Relaxed structures: Fm-3m Rb2PbCl6(110) on I-42d CuGaS2(110)

1 cell of Rb2PbCl6(110) on 2 of CuGaS2(110), with [1-10] along [1-10]; the film is strained by +4.6% and +3.2% in the plane and −1.9% along its normal. The learned potential PET-MAD placed the film on the substrate, for up to three pairs of terminations. DFT then relaxed up to 6 Å on each side of the interface, with the rest of the substrate held and the rest of the film rigid, and the same atoms of each slab alone.

The interface (42 Cl, 24 Cu, 24 Ga, 7 Pb, 14 Rb and 48 S atoms), relaxed in r2SCAN+rVV10:
159
Lattice="4.3727 6.0972 0 -8.5019 6.0972 0 0 0 60.48" pbc="T T F"
S -3.189 2.337 6.5
S -5.254 8.434 6.5
S -7.486 5.406 6.824
S -1.048 5.406 6.824
Ga -5.573 6.471 7.345
Ga 0.864 6.471 7.345
Cu -1.369 3.237 7.354
Cu -3.434 9.334 7.354
Cu -6.149 8.968 8.522
Cu 0.289 8.968 8.522
S 0.088 2.283 8.732
S -4.242 5.25 8.7
S 2.195 5.25 8.7
Ga -2.126 6.092 8.697
Ga 4.312 6.092 8.697
S -1.976 8.38 8.732
S -3.174 2.287 10.566
Ga -1.013 3.061 10.576
S -7.455 5.346 10.583
S -1.018 5.346 10.583
Cu -5.294 6.093 10.561
Cu 1.143 6.093 10.561
S -5.239 8.384 10.566
Ga -3.078 9.158 10.576
Cu 0 0 12.452
S 0.029 2.285 12.454
Ga -4.251 3.049 12.452
Ga 2.186 3.049 12.452
S -4.22 5.337 12.45
S 2.218 5.337 12.45
Cu -2.065 6.097 12.452
S -2.035 8.382 12.454
S -3.187 2.288 14.33
Cu -1.032 3.049 14.328
S -1.003 5.334 14.326
Ga -5.283 6.097 14.328
Ga 1.154 6.097 14.328
S -5.252 8.385 14.33
Cu -3.097 9.146 14.328
S -3.067 11.431 14.326
Ga 0 0 16.204
S 0.031 2.288 16.202
Cu -4.251 3.049 16.204
Cu 2.186 3.049 16.204
S -4.221 5.334 16.205
S 2.216 5.334 16.205
Ga -2.065 6.097 16.204
S -2.033 8.385 16.202
Ga -1.032 3.049 18.079
S -7.438 5.337 18.081
S -1.001 5.337 18.081
Cu -5.283 6.097 18.079
Cu 1.154 6.097 18.079
S -5.254 8.382 18.078
S 1.183 8.382 18.078
Ga -3.097 9.146 18.079
Cu 0 0 19.955
S 0.029 2.285 19.957
Ga -4.251 3.049 19.955
Ga 2.186 3.049 19.955
S -4.22 5.337 19.954
S 2.218 5.337 19.954
Cu -2.065 6.097 19.955
S -2.035 8.382 19.957
S -3.187 2.288 21.833
Cu -1.032 3.049 21.831
S -1.003 5.334 21.829
Ga -5.283 6.097 21.831
Ga 1.154 6.097 21.831
S -5.252 8.385 21.833
Cu -3.097 9.146 21.831
S -3.067 11.431 21.829
Ga 0.007 0.017 23.716
S 0.023 2.302 23.711
Cu -4.261 3.056 23.7
Cu 2.186 3.055 23.713
S -4.223 5.332 23.702
S 2.207 5.337 23.724
Ga -2.048 6.101 23.72
S -2.041 8.383 23.7
S 1.17 8.368 25.538
S -7.385 5.305 25.558
S -0.987 5.347 25.581
Cu -5.227 6.067 25.635
S -5.252 8.376 25.564
Ga -3.083 9.081 25.649
Ga -1.05 3.039 25.651
Cu 1.21 6.054 25.695
Cu 4.042 6.212 26.984
Ga -4.338 3.174 27.357
Cu -2.204 6.122 27.421
S 0.022 2.25 27.462
Ga 2.155 3.092 27.454
S -4.312 5.395 27.532
S -2.072 8.42 27.526
S 2.157 5.319 27.579
Cl -3.159 2.395 29.059
Cl -1.168 5.082 29.105
Cl -5.481 8.339 29.28
Pb 0.525 6.373 31.029
Rb 0.397 2 31.427
Rb -3.562 4.909 31.429
Cl -1.56 7.88 31.389
Cl 1.847 7.888 32.828
Cl -7.062 5.102 32.858
Cl -4.973 8.011 32.904
Cl -0.353 4.764 32.951
Cl -3.906 5.005 34.69
Pb -5.97 6.503 34.711
Rb -1.528 7.973 34.682
Cl 0.468 1.864 34.815
Rb 2.617 4.997 34.798
Cl -0.563 4.995 36.445
Cl 1.573 7.95 36.445
Cl -4.866 7.956 36.467
Cl -2.625 11.092 36.47
Rb 0.418 1.926 38.218
Rb -3.782 4.935 38.218
Cl 2.577 4.981 38.217
Pb 0.502 6.476 38.215
Cl -1.566 7.979 38.216
Cl -0.561 4.995 39.986
Cl -4.864 7.95 39.961
Cl 1.571 7.956 39.983
Cl -2.628 11.092 39.961
Cl 0.498 1.882 41.732
Rb 2.655 4.935 41.734
Cl -3.861 4.981 41.733
Pb -5.935 6.476 41.731
Rb -1.647 8.024 41.734
Cl -0.563 4.995 43.477
Cl -4.866 7.956 43.499
Cl 1.573 7.95 43.477
Cl -2.625 11.092 43.502
Rb 0.418 1.926 45.25
Rb -3.782 4.935 45.249
Cl 2.577 4.981 45.249
Pb 0.502 6.476 45.247
Cl -1.566 7.979 45.248
Cl -0.561 4.995 47.018
Cl -4.864 7.95 46.993
Cl 1.571 7.956 47.015
Cl -2.628 11.092 46.993
Cl 0.501 1.879 48.724
Rb 2.641 4.944 48.746
Cl -3.865 4.976 48.72
Rb -1.631 8.012 48.742
Pb -5.933 6.475 48.766
Cl -0.538 5.033 50.455
Cl 1.551 7.911 50.455
Cl -6.973 5.034 50.597
Cl -4.887 7.912 50.596
Rb -3.548 4.76 52.047
Rb 0.187 2.098 52.056
Cl 2.558 4.983 52.207
Cl -1.552 7.968 52.2
Pb 0.503 6.474 52.322
Cl -0.616 4.926 53.963
Cl 1.622 8.027 53.957

The strained slab of Fm-3m Rb2PbCl6(110) alone (42 Cl, 7 Pb and 14 Rb atoms), relaxed in r2SCAN+rVV10:
63
Lattice="4.3727 6.0972 0 -8.5019 6.0972 0 0 0 38.4" pbc="T T F"
Cl -0.626 4.921 6.97
Cl 1.619 8.026 6.968
Pb 0.499 6.474 8.604
Cl 2.554 4.984 8.737
Cl -1.556 7.964 8.741
Rb 0.174 2.099 8.877
Rb -3.548 4.756 8.882
Cl -4.893 7.914 10.349
Cl -6.982 5.03 10.351
Cl -0.542 5.033 10.484
Cl 1.544 7.915 10.48
Cl 0.498 1.871 12.213
Rb 2.635 4.946 12.178
Cl -3.872 4.98 12.216
Pb -5.938 6.474 12.165
Rb -1.635 8.009 12.179
Cl -0.569 4.995 13.912
Cl 1.568 7.95 13.912
Cl -4.872 7.956 13.934
Cl -2.631 11.091 13.937
Rb 0.412 1.926 15.685
Rb -3.788 4.934 15.685
Cl 2.571 4.98 15.684
Pb 0.497 6.475 15.682
Cl -1.572 7.978 15.683
Cl -4.869 7.95 17.428
Cl -2.633 11.092 17.428
Cl -0.566 4.994 17.453
Cl 1.566 7.956 17.45
Cl 0.493 1.881 19.199
Rb 2.649 4.934 19.201
Cl -3.866 4.98 19.2
Pb -5.941 6.475 19.198
Rb -1.652 8.023 19.201
Cl -0.569 4.995 20.944
Cl 1.568 7.95 20.944
Cl -4.872 7.956 20.966
Cl -2.631 11.091 20.969
Rb 0.412 1.926 22.717
Rb -3.788 4.934 22.717
Cl 2.571 4.98 22.716
Pb 0.497 6.475 22.714
Cl -1.572 7.978 22.715
Cl -0.566 4.994 24.485
Cl -4.869 7.95 24.46
Cl 1.566 7.956 24.482
Cl -2.633 11.092 24.46
Cl 0.496 1.879 26.191
Rb 2.635 4.944 26.213
Cl -3.871 4.976 26.187
Pb -5.939 6.474 26.233
Rb -1.637 8.011 26.209
Cl -0.543 5.033 27.922
Cl 1.546 7.91 27.922
Cl -6.979 5.033 28.064
Cl -4.892 7.912 28.063
Rb 0.181 2.097 29.523
Rb -3.554 4.759 29.514
Cl 2.553 4.982 29.674
Cl -1.557 7.968 29.667
Pb 0.498 6.473 29.789
Cl -0.621 4.926 31.43
Cl 1.616 8.026 31.424
